Relaxed structures from a DFT study of the (121) twin boundary in C54 TiSi2

They can include metastable forms and reference structures, such as a clean host or a free molecule. Learned potentials proposed many of the starting structures, and made any amorphous part.

One form of the boundary (148 Si and 74 Ti atoms), relaxed in r2SCAN:
222
Lattice="9.77 0 0 0.21 11.713 0 0 0 27.2762" pbc="T T T"
Si 1.945 8.506 0.074
Si 6.824 8.504 0.085
Si 3.219 11.421 0.07
Si 8.113 11.457 0.078
Si 3.092 5.991 0.495
Si 7.977 5.994 0.507
Si 4.379 8.927 0.488
Si 9.276 8.95 0.519
Ti 4.252 3.555 1.008
Ti 9.145 3.564 1.018
Ti 0.652 6.506 0.992
Ti 5.535 6.505 1
Si 5.417 1.135 1.526
Si 0.543 1.173 1.529
Si 1.807 4.07 1.5
Si 6.704 4.088 1.515
Si 6.828 10.398 1.928
Si 2.968 1.562 1.969
Si 7.845 1.597 2.005
Si 1.945 10.387 1.968
Ti 8.011 7.942 2.464
Ti 3.134 7.981 2.51
Ti 4.384 10.871 2.539
Ti 9.277 10.923 2.535
Si 5.584 8.453 2.947
Si 9.095 5.55 2.963
Si 4.242 5.563 3.002
Si 0.685 8.493 2.998
Si 1.827 5.977 3.309
Si 0.52 3.048 3.439
Si 5.412 3.053 3.382
Si 6.676 5.971 3.356
Ti 2.969 3.51 3.929
Ti 1.691 0.591 4.01
Ti 7.825 3.531 4.001
Ti 6.611 0.552 4.071
Si 7.861 9.828 4.253
Si 4.095 1.095 4.357
Si 9.024 1.241 4.411
Si 3.075 9.924 4.513
Si 9.184 7.423 4.796
Si 4.335 7.407 4.858
Si 5.485 10.143 4.891
Si 0.637 10.224 4.881
Ti 0.499 5.056 5.197
Ti 5.433 5.011 5.353
Ti 1.85 7.908 5.543
Si 2.911 5.438 5.614
Si 7.851 5.524 5.613
Ti 6.763 7.934 5.617
Si 5.594 2.441 5.787
Si 1.657 3.151 6.217
Si 8.287 10.761 6.348
Si 0.562 0.723 6.447
Si 5.399 0.167 6.568
Ti 3.133 1.37 6.846
Ti 7.843 1.496 6.866
Si 9.194 3.769 7.017
Si 4.013 3.842 7.161
Si 6.792 3.84 7.312
Ti 9.245 6.766 7.318
Si 3.32 9.221 7.334
Si 0.609 9.354 7.3
Ti 4.187 6.63 7.393
Si 6.696 6.251 7.722
Ti 1.621 5.112 7.901
Si 7.962 8.916 7.885
Si 1.815 7.556 8.214
Si 5.549 8.629 8.179
Si 2.008 11.405 8.296
Si 6.856 11.532 8.533
Ti 0.634 2.182 8.734
Ti 9.298 11.094 8.748
Ti 5.469 2.197 8.756
Ti 4.422 11.013 8.787
Si 9.215 4.629 9.331
Si 3.055 1.615 9.432
Si 7.973 1.718 9.421
Si 4.213 4.678 9.386
Si 8.097 7.167 9.712
Si 6.674 4.256 9.765
Si 3.232 7.088 9.98
Si 1.838 4.009 10.064
Ti 1.98 9.505 10.135
Ti 5.637 6.638 10.205
Ti 6.873 9.551 10.196
Ti 0.723 6.584 10.343
Si 4.434 9.083 10.732
Si 9.336 9.055 10.726
Si 0.598 0.232 10.766
Si 5.466 0.256 10.81
Si 4.328 2.777 11.197
Si 9.258 2.774 11.203
Si 3.245 11.506 11.185
Si 8.136 11.549 11.188
Ti 6.789 2.255 11.695
Ti 8.068 5.182 11.68
Ti 1.897 2.17 11.78
Ti 3.177 5.169 11.788
Si 6.882 7.604 12.222
Si 0.723 4.658 12.305
Si 5.625 4.674 12.258
Si 1.994 7.612 12.286
Si 4.459 7.183 12.672
Si 9.318 7.183 12.664
Si 0.829 10.071 12.667
Si 5.708 10.078 12.673
Ti 4.314 0.787 13.186
Ti 9.208 0.784 13.185
Ti 3.281 9.579 13.219
Ti 8.162 9.585 13.182
Si 1.867 0.256 13.716
Si 6.761 0.292 13.708
Si 3.156 3.209 13.723
Si 8.035 3.207 13.712
Si 5.601 2.786 14.126
Si 2.003 5.719 14.146
Si 6.888 5.722 14.133
Si 0.704 2.763 14.157
Ti 4.445 5.208 14.638
Ti 9.328 5.207 14.63
Ti 5.728 8.158 14.646
Ti 0.835 8.149 14.656
Si 8.173 7.643 15.138
Si 3.277 7.625 15.153
Si 9.437 10.54 15.167
Si 4.563 10.578 15.164
Si 3.152 1.315 15.566
Si 8.035 1.326 15.606
Si 2.135 10.116 15.643
Si 7.012 10.151 15.607
Ti 6.846 3.732 16.148
Ti 1.969 3.771 16.102
Ti 0.703 0.79 16.174
Ti 5.596 0.842 16.177
Si 9.295 3.22 16.636
Si 4.396 3.26 16.585
Si 5.738 6.15 16.64
Si 0.885 6.163 16.601
Si 8.153 5.736 16.947
Si 3.304 5.742 16.995
Si 4.568 8.66 17.02
Si 9.46 8.665 17.077
Ti 2.155 8.182 17.639
Ti 7.011 8.203 17.567
Ti 8.289 11.122 17.649
Ti 3.369 11.161 17.709
Si 2.119 1.885 17.891
Si 0.956 10.472 18.05
Si 5.885 10.618 17.995
Si 6.905 1.789 18.151
Si 0.796 4.29 18.434
Si 9.343 1.489 18.519
Si 4.495 1.57 18.53
Si 5.645 4.306 18.496
Ti 9.481 6.657 18.835
Ti 4.547 6.702 18.991
Ti 8.13 3.805 19.181
Ti 3.217 3.779 19.255
Si 2.129 6.189 19.251
Si 7.069 6.275 19.252
Si 4.386 9.272 19.425
Si 8.323 8.562 19.855
Si 1.693 0.952 19.986
Si 9.418 10.99 20.085
Si 4.581 11.546 20.206
Ti 2.137 10.217 20.504
Ti 6.847 10.343 20.484
Si 0.786 7.944 20.655
Si 5.967 7.871 20.799
Si 9.371 2.359 20.938
Si 3.188 7.873 20.95
Si 6.66 2.492 20.972
Ti 0.735 4.947 20.956
Ti 5.793 5.083 21.031
Si 3.284 5.462 21.36
Si 2.018 2.797 21.523
Ti 8.359 6.601 21.539
Si 4.431 3.084 21.817
Si 7.972 0.308 21.934
Si 8.165 4.157 21.852
Si 3.124 0.181 22.171
Ti 0.682 0.619 22.386
Ti 5.558 0.7 22.425
Ti 4.511 9.516 22.394
Ti 9.346 9.531 22.372
Si 5.767 7.035 23.024
Si 0.765 7.084 22.969
Si 2.007 9.995 23.059
Si 6.925 10.098 23.07
Si 1.883 4.546 23.351
Si 3.306 7.457 23.403
Si 6.748 4.625 23.618
Si 8.142 7.704 23.702
Ti 3.107 2.162 23.834
Ti 8 2.208 23.773
Ti 4.343 5.075 23.843
Ti 9.257 5.129 23.981
Si 5.546 2.63 24.37
Si 0.644 2.658 24.364
Si 4.514 11.457 24.448
Si 9.382 11.481 24.404
Si 1.844 0.164 24.826
Si 6.735 0.207 24.823
Si 0.722 8.939 24.841
Si 5.652 8.936 24.835
Ti 1.912 6.531 25.318
Ti 3.191 9.458 25.333
Ti 6.803 6.544 25.426
Ti 8.083 9.543 25.418
Si 3.098 4.109 25.86
Si 7.986 4.101 25.924
Si 4.355 7.039 25.896
Si 9.257 7.055 25.943
Si 4.272 1.635 26.311
Si 9.151 1.642 26.305
Si 0.662 4.53 26.302
Si 5.521 4.53 26.31
Ti 1.818 2.128 26.82
Ti 0.772 10.929 26.823
Ti 5.666 10.926 26.824
Ti 6.699 2.134 26.857

One form of the boundary (144 Si and 72 Ti atoms), relaxed in r2SCAN:
216
Lattice="9.77 0 0 0.21 11.713 0 0 0 26.7474" pbc="T T T"
Ti 0.271 2.17 0.003
Ti 1.53 5.087 0.02
Ti 6.412 5.084 0.002
Si 2.719 2.682 0.519
Si 7.6 2.667 0.515
Si 6.534 11.445 0.495
Si 1.65 11.459 0.503
Si 3.877 0.171 0.928
Si 8.76 0.175 0.927
Si 2.807 8.949 0.939
Si 7.69 8.941 0.924
Ti 3.972 6.526 1.463
Ti 8.854 6.523 1.461
Ti 0.363 9.468 1.455
Ti 5.248 9.46 1.451
Si 0.26 4.11 1.995
Si 5.139 4.105 1.984
Si 1.528 7.036 1.972
Si 6.414 7.035 1.964
Si 1.433 1.631 2.396
Si 6.314 1.629 2.389
Si 2.696 4.54 2.439
Si 7.584 4.54 2.433
Ti 3.87 2.117 2.944
Ti 8.758 2.122 2.937
Ti 2.811 10.919 2.914
Ti 7.698 10.904 2.902
Si 3.989 8.472 3.419
Si 8.872 8.463 3.404
Si 0.379 11.432 3.394
Si 5.265 11.43 3.391
Si 5.129 5.968 3.839
Si 1.537 8.922 3.836
Si 6.426 8.917 3.834
Si 0.256 5.974 3.865
Ti 1.413 3.567 4.418
Ti 6.299 3.554 4.411
Ti 2.714 6.51 4.46
Ti 7.587 6.507 4.451
Si 7.417 1.127 4.866
Si 2.543 1.2 4.943
Si 3.854 4.083 4.986
Si 8.756 4.139 4.961
Si 4.963 1.548 5.324
Si 0.083 1.561 5.305
Si 3.962 10.44 5.256
Si 8.851 10.435 5.262
Ti 0.329 7.862 5.797
Ti 5.216 7.885 5.812
Ti 6.418 10.845 5.846
Ti 1.541 10.867 5.841
Si 6.057 5.496 6.228
Si 2.79 8.47 6.23
Si 7.677 8.478 6.197
Si 1.418 5.431 6.313
Si 7.466 2.893 6.687
Si 2.579 3.117 7.018
Si 3.811 5.966 7.081
Si 8.787 6.009 7.095
Ti 3.667 0.573 7.383
Ti 8.559 0.562 7.362
Ti 5.018 3.491 7.384
Ti 9.797 3.519 7.409
Si 9.732 9.743 7.388
Si 4.78 9.755 7.402
Si 1.242 1.218 7.509
Si 6.117 1.158 7.552
Si 7.112 4.671 8.293
Si 6.903 8.506 8.465
Si 2.051 8.551 8.495
Si 0.826 5.567 8.686
Ti 4.533 7.846 8.994
Ti 9.438 7.879 9.011
Ti 6.047 10.937 9.129
Ti 1.16 10.967 9.108
Si 4.668 1.725 9.489
Si 9.556 1.72 9.471
Si 3.55 10.404 9.469
Si 8.445 10.383 9.46
Si 3.543 4.24 9.631
Si 2.261 1.24 9.912
Si 7.131 1.237 9.929
Si 8.476 4.143 10.121
Ti 1.124 3.68 10.438
Ti 5.949 3.703 10.424
Ti 2.262 6.607 10.447
Ti 7.159 6.601 10.437
Si 4.722 6.022 10.911
Si 9.593 6.11 10.996
Si 1.054 8.98 10.996
Si 5.945 8.956 10.99
Si 3.524 8.566 11.417
Si 8.398 8.568 11.424
Si 4.826 11.516 11.395
Si 9.713 11.512 11.388
Ti 3.47 2.245 11.87
Ti 8.353 2.222 11.899
Ti 2.384 11.01 11.886
Ti 7.268 11.008 11.88
Si 1.032 1.707 12.413
Si 5.904 1.718 12.417
Si 2.328 4.654 12.406
Si 7.194 4.65 12.435
Si 4.753 4.225 12.83
Si 6 7.117 12.842
Si 9.646 4.201 12.866
Si 1.121 7.133 12.885
Ti 3.568 6.629 13.376
Ti 8.45 6.626 13.393
Ti 4.823 9.543 13.369
Ti 9.709 9.543 13.377
Si 3.446 0.268 13.868
Si 8.33 0.254 13.877
Si 2.38 9.046 13.889
Si 7.261 9.031 13.893
Si 2.29 2.772 14.298
Si 7.173 2.764 14.312
Si 1.22 11.538 14.3
Si 6.103 11.542 14.302
Ti 9.617 2.245 14.829
Ti 4.732 2.253 14.824
Ti 1.126 5.19 14.834
Ti 6.008 5.187 14.837
Si 3.566 4.678 15.337
Si 8.452 4.677 15.345
Si 4.841 7.608 15.358
Si 9.72 7.603 15.369
Si 2.396 7.173 15.807
Si 7.284 7.173 15.813
Si 3.666 10.084 15.763
Si 8.547 10.082 15.77
Ti 2.282 0.809 16.276
Ti 7.169 0.794 16.288
Ti 1.222 9.591 16.311
Ti 6.11 9.596 16.318
Si 4.715 0.283 16.764
Si 9.601 0.281 16.768
Si 1.108 3.25 16.777
Si 5.991 3.241 16.793
Si 3.554 2.796 17.208
Si 8.443 2.791 17.21
Si 4.851 5.745 17.213
Si 9.724 5.739 17.239
Ti 2.393 5.206 17.825
Ti 7.266 5.203 17.834
Ti 8.567 8.146 17.791
Ti 3.681 8.159 17.784
Si 2.563 10.586 18.24
Si 1.224 7.574 18.334
Si 7.437 10.513 18.317
Si 6.126 7.63 18.359
Si 1.129 1.278 18.636
Si 6.018 1.273 18.63
Si 5.017 10.165 18.698
Si 9.897 10.152 18.678
Ti 8.439 0.846 19.215
Ti 3.562 0.868 19.22
Ti 4.764 3.828 19.185
Ti 9.651 3.851 19.17
Si 2.303 3.235 19.571
Si 7.19 3.243 19.604
Si 3.923 6.217 19.601
Si 8.562 6.282 19.686
Si 2.514 8.82 20.061
Si 7.401 8.596 20.392
Si 1.193 5.704 20.468
Si 6.169 5.747 20.455
Ti 1.421 11.151 20.736
Si 0.248 1.97 20.762
Si 5.2 1.958 20.776
Ti 0.183 8.194 20.783
Ti 4.962 8.222 20.757
Ti 6.313 11.14 20.757
Si 8.738 10.495 20.883
Si 3.863 10.555 20.926
Si 2.868 7.042 21.667
Si 3.077 3.207 21.839
Si 7.929 3.162 21.868
Si 9.154 6.146 22.06
Ti 0.542 3.834 22.385
Ti 5.447 3.867 22.368
Ti 8.82 0.746 22.482
Ti 3.933 0.776 22.503
Si 1.535 1.33 22.834
Si 6.43 1.309 22.843
Si 0.424 9.993 22.845
Si 5.312 9.988 22.862
Si 6.437 7.473 23.004
Si 2.849 10.476 23.302
Si 7.719 10.473 23.286
Si 1.504 7.57 23.495
Ti 2.821 5.112 23.81
Ti 7.718 5.106 23.821
Ti 4.031 8.01 23.797
Ti 8.856 8.033 23.812
Si 5.258 5.691 24.284
Si 8.926 2.733 24.37
Si 4.035 2.757 24.363
Si 0.387 5.603 24.37
Si 0.267 0.201 24.762
Si 5.154 0.197 24.768
Si 1.582 3.145 24.798
Si 6.456 3.147 24.79
Ti 6.51 9.468 25.243
Ti 2.712 0.705 25.254
Ti 7.596 0.703 25.26
Ti 1.627 9.491 25.272
Si 2.786 7.063 25.808
Si 7.652 7.059 25.779
Si 4.076 9.995 25.791
Si 8.948 10.006 25.787
Si 3.98 4.596 26.215
Si 0.334 7.512 26.239
Si 5.227 7.488 26.204
Si 8.859 4.58 26.258
Ti 5.157 2.17 26.743

The cleaved cell (144 Si and 72 Ti atoms), relaxed in r2SCAN:
216
Lattice="9.77 0 0 -4.675 11.713 0 0 0 39.798" pbc="T T F"
Si -2.247 8.481 6.595
Si 2.637 8.476 6.59
Ti 5.12 8.067 7.048
Ti -3.376 10.876 7.049
Ti 0.238 8.066 7.055
Ti 1.51 10.871 7.054
Si 4.958 1.644 7.524
Si 0.068 1.65 7.535
Si -0.946 10.368 7.516
Si 3.942 10.368 7.517
Si 2.515 1.211 7.976
Si 7.399 1.206 7.984
Si -1.045 4.074 7.956
Si 3.838 4.08 7.956
Ti -2.206 6.571 8.444
Ti 2.678 6.572 8.445
Ti 1.418 3.621 8.466
Ti 6.3 3.618 8.463
Si 0.248 6.017 8.747
Si 5.133 6.022 8.745
Si -3.349 8.969 8.991
Si 1.539 8.971 8.994
Si -0.929 8.565 9.389
Si 3.961 8.567 9.384
Si -4.542 11.522 9.398
Si 0.341 11.529 9.391
Ti 3.838 2.182 9.909
Ti 8.723 2.174 9.92
Ti -2.105 10.979 9.915
Ti 2.78 10.983 9.916
Si 1.396 1.678 10.43
Si 6.278 1.682 10.43
Si 2.709 4.6 10.401
Si 7.593 4.597 10.396
Si 0.253 4.178 10.834
Si 5.138 4.183 10.829
Si 1.494 7.072 10.82
Si 6.382 7.079 10.828
Ti -0.937 6.591 11.348
Ti 3.952 6.6 11.348
Ti 0.331 9.536 11.391
Ti 5.221 9.523 11.39
Si 8.733 0.226 11.919
Si 3.843 0.252 11.904
Si -2.114 9.004 11.893
Si 2.772 9.004 11.88
Si 2.688 2.738 12.308
Si 7.569 2.722 12.323
Si -3.26 11.514 12.34
Si 1.616 11.52 12.345
Ti 1.514 5.151 12.824
Ti 6.401 5.153 12.817
Ti 0.247 2.215 12.856
Ti 5.134 2.231 12.858
Si -0.933 4.634 13.321
Si 3.966 4.645 13.326
Si 0.319 7.572 13.321
Si 5.212 7.57 13.343
Si -2.115 7.118 13.789
Si 2.77 7.149 13.76
Si 4.054 10.045 13.779
Si -0.841 10.099 13.776
Ti 2.692 0.775 14.323
Ti 7.57 0.763 14.337
Ti 1.581 9.546 14.298
Ti -3.266 9.538 14.353
Si 0.252 0.244 14.823
Si 5.126 0.289 14.849
Si 1.55 3.189 14.784
Si 6.438 3.195 14.811
Si -0.882 2.77 15.227
Si 4.011 2.803 15.236
Si 0.343 5.675 15.199
Si 5.267 5.718 15.22
Ti 2.795 5.195 15.698
Ti -0.867 8.157 15.708
Ti 3.981 8.059 15.822
Ti 7.689 5.156 15.856
Si 1.53 7.577 16.193
Si 2.861 10.534 16.243
Si -2.041 10.582 16.332
Si 6.454 7.581 16.39
Si 1.551 1.363 16.749
Si 0.408 10.091 16.694
Si 6.419 1.354 16.836
Si 5.336 10.043 16.752
Ti 8.822 0.746 17.13
Ti 3.984 0.898 17.246
Ti 5.429 3.844 17.209
Ti 0.456 3.857 17.165
Si -0.659 6.317 17.507
Si 2.909 3.375 17.611
Si 4.192 6.09 17.585
Si 7.917 3.101 17.84
Si 2.663 8.732 18.056
Si 6.692 5.96 18.293
Si -0.956 10.524 18.707
Si 0.353 1.948 18.812
Ti 5.084 8.14 18.792
Si 3.93 10.534 18.845
Ti 1.505 11.105 18.787
Ti 0.308 8.208 18.857
Ti -3.392 11.131 18.863
Si 1.069 5.544 19.02
Si 4.673 2.541 19.161
Si -2.249 8.614 19.305
Si 2.803 7.004 19.704
Si 6.935 3.423 19.983
Ti 4.863 5.303 19.964
Si -1.049 6.225 19.981
Si 2.608 3.31 20.129
Ti 3.584 0.769 20.416
Ti 8.457 0.872 20.376
Ti -0.09 3.778 20.421
Si 6.023 1.22 20.896
Si 5.085 10.024 20.903
Si 0.242 10.066 20.883
Si 1.172 1.303 20.972
Si 6.185 7.472 21.157
Si -2.265 10.445 21.283
Si 2.636 10.483 21.3
Si 1.265 7.635 21.466
Ti 2.461 5.176 21.846
Ti -1.166 8.08 21.797
Ti 7.348 5.159 21.856
Ti 3.77 8.047 21.863
Si 3.635 2.738 22.354
Si 8.489 2.737 22.384
Si 0.036 5.663 22.378
Si 4.897 5.703 22.503
Si 4.773 0.221 22.825
Si 9.665 0.202 22.806
Si 1.176 3.167 22.812
Si 6.08 3.162 22.839
Ti 2.34 0.724 23.297
Ti 7.225 0.721 23.273
Ti -3.589 9.497 23.269
Ti 1.312 9.534 23.299
Si -2.418 7.115 23.82
Si 2.469 7.106 23.846
Si -1.151 10.011 23.825
Si 3.749 10.008 23.839
Si -1.258 4.611 24.273
Si 3.612 4.579 24.271
Si 0.019 7.55 24.271
Si 4.913 7.529 24.26
Ti -0.103 2.179 24.776
Ti 4.783 2.179 24.769
Ti 1.179 5.125 24.785
Ti 6.066 5.126 24.782
Si 2.343 2.681 25.274
Si 7.232 2.689 25.27
Si -3.604 11.475 25.284
Si 1.294 11.476 25.285
Si 3.519 0.183 25.705
Si 8.404 0.19 25.72
Si -2.429 8.979 25.725
Si 2.46 8.981 25.732
Ti -1.261 6.552 26.233
Ti 3.624 6.554 26.242
Ti 0.013 9.494 26.247
Ti 4.897 9.494 26.249
Si -0.095 4.128 26.748
Si 4.794 4.134 26.754
Si 1.181 7.072 26.758
Si 6.067 7.068 26.754
Si 1.079 1.652 27.157
Si 5.967 1.66 27.158
Si 2.351 4.564 27.2
Si 7.239 4.566 27.202
Ti 3.521 2.139 27.693
Ti 8.405 2.138 27.701
Ti -2.422 10.917 27.686
Ti 2.462 10.922 27.689
Si -1.262 8.506 28.22
Si 3.622 8.511 28.226
Si 0.039 11.462 28.184
Si 4.924 11.464 28.19
Si -0.098 6.005 28.646
Si 4.79 6.007 28.647
Si 1.189 8.939 28.69
Si 6.075 8.941 28.694
Ti 1.075 3.58 29.181
Ti 5.961 3.579 29.176
Ti -2.538 6.517 29.18
Ti 2.347 6.513 29.175
Si 2.214 1.142 29.665
Si 7.103 1.138 29.667
Si -1.37 4.118 29.715
Si 3.517 4.119 29.719
Si -1.272 10.432 29.939
Si 3.613 10.429 29.944
Si -0.198 1.588 30.123
Si 4.69 1.59 30.125
Ti -0.166 7.967 30.611
Ti 4.72 7.967 30.614
Ti -3.738 10.866 30.765
Ti 1.148 10.863 30.765
Si 1.033 5.641 31.198
Si 5.92 5.635 31.192
Si -2.671 8.234 31.229
Si 2.215 8.24 31.214
Si -1.4 5.909 31.54
Si 3.486 5.907 31.539
Si 2.262 2.927 31.58
Si 7.149 2.931 31.58
Ti 3.351 0.594 32.051
Ti 8.241 0.591 32.053
Ti -0.188 3.598 32.097
Ti 4.697 3.596 32.098
Si -1.139 9.829 32.186
Si 3.748 9.826 32.193
Si 0.857 1.204 32.513
Si 5.742 1.209 32.503
Si 2.218 4.679 33.206
Si 7.106 4.681 33.208

The cleaved cell (144 Si and 72 Ti atoms), relaxed in r2SCAN:
216
Lattice="9.77 0 0 -4.675 11.713 0 0 0 39.798" pbc="T T F"
Si 1.187 1.231 6.917
Si 6.072 1.238 6.922
Si -0.825 9.89 7.219
Si 4.054 9.893 7.22
Ti 3.67 0.665 7.345
Ti 8.556 0.67 7.346
Ti 0.123 3.579 7.379
Ti 5.008 3.585 7.38
Si 2.563 3.043 7.802
Si 7.449 3.051 7.789
Si -1.11 5.914 7.854
Si 3.772 5.915 7.863
Si -2.338 8.196 8.123
Si 2.546 8.191 8.115
Si 6.216 5.686 8.25
Si 1.328 5.678 8.257
Ti -3.421 10.892 8.637
Ti 1.464 10.895 8.642
Ti 0.157 8.013 8.766
Ti 5.041 8.017 8.764
Si 0.107 1.615 9.297
Si 4.993 1.613 9.3
Si -0.957 10.493 9.458
Si 3.93 10.494 9.46
Si 2.53 1.214 9.689
Si 7.416 1.216 9.69
Si -1.052 4.175 9.728
Si 3.832 4.177 9.734
Ti 1.378 3.631 10.213
Ti 6.264 3.635 10.208
Ti -2.219 6.551 10.246
Ti 2.664 6.552 10.245
Si 0.221 6.065 10.718
Si 5.106 6.07 10.719
Si -3.375 8.979 10.697
Si 1.51 8.978 10.699
Si -0.947 8.544 11.175
Si 3.944 8.547 11.168
Si -4.53 11.493 11.229
Si 0.353 11.497 11.224
Ti 3.835 2.177 11.694
Ti 8.721 2.171 11.7
Ti -2.107 10.954 11.717
Ti 2.777 10.958 11.716
Si 1.4 1.698 12.227
Si 6.282 1.699 12.227
Si 2.649 4.605 12.216
Si 7.532 4.603 12.21
Si 5.093 4.174 12.649
Si 1.481 7.099 12.641
Si 0.207 4.172 12.653
Si 6.366 7.104 12.651
Ti -0.966 6.59 13.164
Ti 3.926 6.597 13.165
Ti 0.316 9.539 13.154
Ti 5.206 9.526 13.15
Si 3.837 0.241 13.687
Si 8.726 0.219 13.7
Si -2.123 9.01 13.688
Si 2.763 9.013 13.672
Si 2.679 2.728 14.107
Si 7.559 2.714 14.118
Si -3.272 11.503 14.126
Si 1.602 11.513 14.129
Ti 0.231 2.217 14.628
Ti 5.118 2.233 14.629
Ti 1.494 5.151 14.618
Ti 6.381 5.154 14.612
Si -0.954 4.63 15.118
Si 3.945 4.641 15.124
Si 0.309 7.579 15.118
Si 5.199 7.576 15.14
Si 2.757 7.153 15.548
Si -2.126 7.123 15.575
Si 4.042 10.04 15.57
Si -0.852 10.094 15.571
Ti 2.675 0.77 16.11
Ti 7.554 0.759 16.125
Ti -3.274 9.54 16.147
Ti 1.572 9.549 16.09
Si 0.234 0.243 16.611
Si 5.107 0.289 16.633
Si 1.533 3.184 16.573
Si 6.419 3.19 16.599
Si -0.902 2.762 17.02
Si 3.992 2.794 17.027
Si 0.323 5.682 16.986
Si 5.246 5.721 17.007
Ti 2.775 5.192 17.491
Ti -0.885 8.158 17.505
Ti 7.671 5.153 17.644
Ti 3.961 8.064 17.616
Si 1.514 7.581 17.99
Si 2.848 10.534 18.035
Si -2.053 10.583 18.124
Si 6.435 7.583 18.184
Si 1.535 1.36 18.54
Si 5.321 10.048 18.541
Si 0.391 10.096 18.485
Si 6.405 1.353 18.62
Ti 8.808 0.747 18.92
Ti 0.437 3.859 18.95
Ti 3.968 0.897 19.037
Ti 5.409 3.846 18.99
Si -0.68 6.317 19.296
Si 2.888 3.365 19.4
Si 4.176 6.095 19.37
Si 7.901 3.094 19.633
Si 2.646 8.737 19.849
Si 6.677 5.957 20.08
Si -0.973 10.529 20.499
Si 0.335 1.953 20.603
Ti 5.068 8.144 20.58
Ti 0.288 8.211 20.64
Si 3.914 10.541 20.637
Ti 1.487 11.107 20.583
Ti -3.41 11.137 20.656
Si 1.051 5.549 20.805
Si 4.655 2.552 20.952
Si -2.266 8.62 21.097
Si 2.787 7.006 21.493
Ti 4.848 5.307 21.747
Si 6.923 3.424 21.777
Si -1.068 6.227 21.769
Si 2.599 3.316 21.929
Ti 3.57 0.775 22.206
Ti 8.44 0.879 22.168
Ti -0.1 3.781 22.215
Si 6.005 1.221 22.685
Si 5.067 10.028 22.696
Si 0.224 10.069 22.674
Si 1.158 1.311 22.764
Si 6.171 7.474 22.941
Si -2.282 10.452 23.078
Si 2.616 10.485 23.093
Si 1.247 7.643 23.255
Ti 2.448 5.183 23.635
Ti 7.334 5.16 23.648
Ti 3.753 8.047 23.649
Ti -1.184 8.083 23.591
Si 3.623 2.734 24.149
Si 8.474 2.741 24.181
Si 0.022 5.666 24.168
Si 4.884 5.701 24.282
Si 4.754 0.23 24.618
Si 9.648 0.21 24.593
Si 1.162 3.166 24.605
Si 6.068 3.165 24.642
Ti 2.32 0.736 25.102
Ti 7.203 0.725 25.07
Ti -3.607 9.509 25.066
Ti 1.29 9.544 25.096
Si -2.437 7.112 25.602
Si 2.439 7.111 25.629
Si -1.167 10.021 25.615
Si 3.73 10.018 25.629
Si 3.591 4.583 26.05
Si 4.889 7.531 26.024
Si -1.28 4.606 26.063
Si -0.004 7.548 26.063
Ti -0.121 2.183 26.566
Ti 4.763 2.187 26.566
Ti 1.155 5.121 26.575
Ti 6.044 5.121 26.57
Si 2.32 2.683 27.077
Si 7.202 2.698 27.089
Si -3.623 11.49 27.08
Si 1.269 11.487 27.079
Si 3.49 0.206 27.518
Si 8.372 0.198 27.509
Si -2.437 9.007 27.508
Si 2.445 8.98 27.519
Ti -1.261 6.547 28.034
Ti 3.61 6.564 28.015
Ti -0.005 9.491 28.023
Ti 4.891 9.507 28.017
Si 6.089 7.081 28.437
Si -0.117 4.146 28.576
Si 4.774 4.156 28.583
Si 1.162 7.057 28.575
Si 2.301 4.577 28.926
Si 1.052 1.65 28.968
Si 5.925 1.656 29.011
Si 7.235 4.564 29.011
Ti 8.384 2.131 29.49
Ti -2.46 10.912 29.492
Ti 2.416 10.966 29.511
Ti 3.49 2.178 29.634
Si -1.281 8.504 30.011
Si 3.601 8.608 30.012
Si -0.026 11.444 30.006
Si 4.878 11.488 30.017
Si 4.792 6.308 30.299
Si 1.17 8.926 30.399
Si 6.072 8.916 30.436
Si -0.083 5.974 30.61
Ti 1.102 3.565 30.96
Ti 5.954 3.597 30.985
Ti -2.56 6.492 30.976
Ti 2.347 6.609 30.981
Si 3.503 4.364 31.168
Si 1.951 1.047 31.362
Si -1.369 4.027 31.415
Si 7.173 1.172 31.517
Si 4.844 1.333 31.911
Si 3.6 10.329 31.898
Si -0.297 1.647 32.001
Si -1.282 10.321 31.96
Ti -0.111 7.967 32.335
Ti 1.175 10.769 32.346
Ti 4.75 8.035 32.404
Ti -3.734 10.777 32.382
Si 5.183 5.562 32.522
Si 3.098 2.614 32.698
Si -2.567 8.418 32.84
Si 2.277 8.448 32.881
